Relaxed point defects in Li3ScO3 (R-3)

Each is one defect in a periodic cell, named by the atoms that it adds and removes. Nearby atoms may have rearranged, and its site needn't be the most stable one. Unless it was free, the lattice is the bulk crystal's, which may come from another functional.

One interstitial H atom (HLi36O36Sc12, charge +1), loosely relaxed in r2SCAN+rVV10:
85
Lattice="-2.7568 7.9581 -5.0362 -5.5135 6.3664 5.0362 5.5135 6.3664 5.0362" pbc="T T T"
O -2.069 6.339 -3.767
O -1.686 9.391 -3.746
Sc -2.759 7.949 -2.481
H -1.716 11.192 -1.977
O -1.005 4.558 -1.268
O -1.038 8.128 -1.267
O -3.74 9.337 -1.252
O -0.977 11.178 -1.342
Li -1.562 6.272 -0.701
Li 0.714 7.763 -0.682
Li -4.308 11.053 -0.672
Li 1.299 11.061 -0.716
Li -1.912 9.685 -0.595
Li -2.087 12.71 -0.571
Li -0.702 1.784 0.706
Li -0.858 4.493 0.696
Li -3.452 6.543 0.695
Li -1.178 8.001 0.738
Li -3.636 9.271 0.73
Li 1.898 9.267 0.704
Li -6.223 11.33 0.711
Li -3.975 12.789 0.746
Li 1.569 12.815 0.712
Li -6.401 14.039 0.665
Li -0.811 14.071 0.744
Li -0.755 11.349 0.763
O 1.038 10.956 1.232
O -2.051 3.153 1.286
O 1.022 4.96 1.299
O -1.684 6.17 1.281
O -4.82 7.916 1.281
O 0.701 7.913 1.278
O -1.745 9.745 1.294
O -4.453 10.953 1.295
O -2.052 12.712 1.31
O -4.498 14.518 1.26
O 1.023 14.537 1.288
O -1.678 15.728 1.291
Sc -5.471 15.817 2.434
Sc 2.81 4.876 2.497
Sc 0.004 6.37 2.497
Sc -2.761 11.122 2.524
Sc 2.762 11.136 2.485
Sc 0.024 15.925 2.505
Sc -2.74 4.766 2.555
Sc -5.524 9.543 2.561
Sc 0.008 9.534 2.56
Sc -2.72 14.316 2.573
O -1.044 4.952 3.78
O -3.763 6.152 3.767
O 1.774 6.155 3.782
O -0.675 7.978 3.779
O -3.805 9.727 3.78
O 1.705 9.738 3.763
O -0.997 10.915 3.782
O -3.442 12.759 3.777
O 2.072 12.756 3.765
O -1.048 14.508 3.78
O -3.786 15.706 3.759
O -0.678 17.536 3.779
Li -1.889 6.631 4.34
Li -4.32 7.883 4.343
Li 1.214 7.874 4.343
Li -2.025 9.342 4.348
Li 3.472 9.355 4.342
Li -4.662 11.414 4.344
Li 0.871 11.413 4.348
Li -1.547 12.639 4.343
Li 0.722 14.13 4.349
Li -2.04 18.897 4.336
Li 3.637 6.637 4.364
Li -1.872 16.183 4.358
Li -0.672 8.138 5.737
Li -3.897 9.639 5.711
Li 1.587 9.633 5.743
Li -0.819 10.841 5.746
Li -3.474 12.939 5.71
Li -1.18 14.409 5.745
O 1.019 11.349 6.324
O -1.695 12.552 6.307
O -1.752 16.124 6.312
O -2.059 9.519 6.367
Sc 0.029 12.748 7.536
O -1.08 11.293 8.809
O -0.68 14.343 8.813

One interstitial H atom (HLi36O36Sc12, charge -1), loosely relaxed in r2SCAN+rVV10:
85
Lattice="-2.7568 7.9581 -5.0362 -5.5135 6.3664 5.0362 5.5135 6.3664 5.0362" pbc="T T T"
O -2.067 6.266 -3.757
O -1.591 9.096 -3.769
Sc -2.737 7.92 -2.489
O -1.025 4.552 -1.254
O -3.766 9.323 -1.277
O -0.68 11.172 -1.28
O -1.062 8.126 -1.234
Li -1.576 6.252 -0.659
Li 0.704 7.777 -0.683
Li -1.913 9.83 -0.721
Li -4.323 11.054 -0.716
Li 1.18 11.064 -0.721
Li -2.042 12.529 -0.728
Li -0.878 4.374 0.743
Li -3.473 6.555 0.711
Li -1.201 8.051 0.705
Li -3.627 9.291 0.697
Li 1.877 9.314 0.695
Li -6.233 11.277 0.706
Li -0.721 11.322 0.686
Li -3.909 12.807 0.675
Li 1.571 12.8 0.711
Li -6.297 13.913 0.718
Li -0.863 14.038 0.702
Li -0.598 1.832 0.767
O 1.177 5.227 1.257
O -1.694 6.169 1.279
O -4.798 7.944 1.293
O 0.674 7.99 1.281
O -1.769 9.768 1.274
O -4.461 10.963 1.279
O 1.044 10.968 1.276
O -2.058 12.689 1.267
O -4.47 14.504 1.275
O 1.012 14.53 1.288
O -1.74 15.701 1.278
H 0.016 3.191 1.46
Sc -2.778 4.753 2.537
Sc 2.765 4.816 2.548
Sc 0.018 6.371 2.464
Sc 2.75 11.116 2.509
Sc -2.769 11.15 2.497
Sc -5.526 15.897 2.465
Sc -0.011 15.92 2.468
Sc -5.507 9.549 2.605
Sc -0.019 9.557 2.557
Sc -2.761 14.325 2.551
O -1.06 4.959 3.754
O -3.759 6.138 3.763
O 1.759 6.164 3.799
O -0.708 7.996 3.771
O 1.666 9.725 3.767
O -3.81 9.755 3.784
O -1.022 10.943 3.777
O 2.065 12.736 3.784
O -3.441 12.777 3.761
O -1.053 14.5 3.775
O -3.761 15.703 3.773
O -0.7 17.526 3.799
Li -1.904 6.631 4.317
Li -1.569 12.663 4.342
Li 0.727 14.134 4.329
Li 3.645 6.65 4.388
Li -4.305 7.842 4.412
Li 1.175 7.867 4.351
Li 3.428 9.34 4.393
Li -2.064 9.378 4.369
Li 0.85 11.415 4.35
Li -4.643 11.459 4.395
Li -1.897 16.168 4.351
Li -2.044 18.899 4.351
Li -0.738 8.118 5.726
Li -0.882 10.9 5.74
Li -1.133 14.42 5.739
Li 1.428 9.625 5.754
Li -4.024 9.733 5.777
Li -3.395 13.066 5.756
O -2.074 9.523 6.312
O 3.177 9.534 6.29
O 0.966 11.371 6.31
O -1.656 12.595 6.314
O -1.758 16.095 6.332
Sc 0.013 12.745 7.548
O -1.046 11.334 8.815
O -0.674 14.35 8.829
